Relaxed structures from a DFT study of gaseous AlCl3(NCMe); name: (acetonitrile)trichloroaluminium

They can include metastable forms and fragments. An ion may have rearranged or come apart. Learned potentials proposed many of the starting structures.

The neutral form of AlCl3(NCMe) (1 Al, 2 C, 3 Cl, 3 H and 1 N atoms, singlet), relaxed in ωB97X-D3(BJ):
10
pbc="F F F"
Al 0.249 1.267 1.931
Cl 0.337 -0.229 3.408
Cl -1.503 2.433 1.892
Cl 2.049 2.282 1.526
C -0.241 -1.228 -1.872
C -0.086 -0.438 -0.663
N 0.035 0.183 0.286
H -0.124 -2.285 -1.626
H 0.52 -0.931 -2.594
H -1.234 -1.054 -2.288

The cation of AlCl3(NCMe) (1 Al, 2 C, 3 Cl, 3 H and 1 N atoms, charge +1, doublet), relaxed in ωB97X-D3(BJ):
10
pbc="F F F"
Al 0.11 1.367 1.716
Cl 0.583 0.13 3.433
Cl -1.327 2.814 1.665
Cl 2.223 1.707 2.064
C -0.32 -1.29 -1.88
C -0.159 -0.451 -0.712
N -0.032 0.212 0.212
H 0.667 -1.58 -2.248
H -0.856 -0.729 -2.649
H -0.89 -2.179 -1.602

The anion of AlCl3(NCMe) (1 Al, 2 C, 3 Cl, 3 H and 1 N atoms, charge -1, doublet), relaxed in ωB97X-D3(BJ):
10
pbc="F F F"
Al 0.34 0.995 1.793
Cl 1.718 -0.143 3
Cl -1.52 1.259 2.854
Cl 1.199 2.93 1.377
C -0.37 -1.076 -1.901
C 0.041 0.021 -0.943
N -0.006 0.029 0.272
H -0.751 -1.954 -1.363
H 0.489 -1.363 -2.512
H -1.14 -0.697 -2.578

The neutral form of AlCl2(NCMe) (1 Al, 2 C, 2 Cl, 3 H and 1 N atoms, doublet), relaxed in ωB97X-D3(BJ):
9
pbc="F F F"
Al -0.772 -2.566 0.17
Cl 0.698 -3.354 -1.165
Cl -0.312 -2.806 2.242
C 0.15 1.939 -0.258
C -0.104 0.515 -0.112
N -0.302 -0.604 0.003
H 1.219 2.101 -0.4
H -0.396 2.317 -1.123
H -0.182 2.457 0.642

The cation of AlCl2(NCMe) (1 Al, 2 C, 2 Cl, 3 H and 1 N atoms, charge +1, singlet), relaxed in ωB97X-D3(BJ):
9
pbc="F F F"
Al -0.144 -2.459 0.346
Cl 0.271 -3.487 -1.354
Cl -0.641 -2.932 2.255
C 0.113 1.97 -0.276
C 0.029 0.541 -0.075
N -0.036 -0.591 0.084
H 1.167 2.257 -0.328
H -0.388 2.226 -1.213
H -0.372 2.476 0.562

The anion of AlCl2(NCMe) (1 Al, 2 C, 2 Cl, 3 H and 1 N atoms, charge -1, singlet), relaxed in ωB97X-D3(BJ):
9
pbc="F F F"
Al -3.001 2.105 -0.57
Cl -1.849 1.543 1.321
Cl -1.765 0.873 -2.045
C 0.717 -0.462 0.265
C 1.874 -1.34 0.106
N 2.786 -2.031 -0.01
H 1.025 0.504 0.666
H 0.215 -0.291 -0.689
H -0.002 -0.901 0.955
